Relaxed structures from a DFT study of the gas-phase reaction Si(CH3)3(OCH3) + cyclo[NHSiH2NHSiH2] → Si(CH3)3(NHSiH2NHSiH2OCH3); second reactant: a molecular model of a silazane ring of two Si, surface modeled: silicon nitride

They can include metastable forms and fragments. Learned potentials proposed many of the starting structures.

A free molecule (4 C, 18 H, 2 N, 1 O and 3 Si atoms, singlet), relaxed in ωB97X-D3(BJ):
28
pbc="F F F"
C -2.427 -0.387 -2.139
H -2.738 0.651 -2.332
H -1.482 -0.571 -2.679
H -3.199 -1.066 -2.543
O -2.272 -0.559 -0.743
Si -1.769 -1.998 -0.114
H -2.641 -3.067 -0.678
H -1.932 -1.851 1.347
N -0.147 -2.412 -0.489
H 0.007 -3.007 -1.291
Si 1.24 -1.981 0.452
H 2.383 -1.883 -0.497
H 1.563 -3.022 1.467
N 0.953 -0.534 1.317
H 0.857 -0.65 2.316
Si 0.899 1.107 0.731
C 2.304 2.088 1.485
H 2.234 2.098 2.585
H 2.286 3.135 1.142
H 3.28 1.655 1.213
C -0.721 1.904 1.204
H -1.563 1.366 0.744
H -0.754 2.956 0.875
H -0.861 1.894 2.298
C 1.095 1.038 -1.125
H 1.024 2.052 -1.549
H 0.307 0.423 -1.581
H 2.072 0.619 -1.415
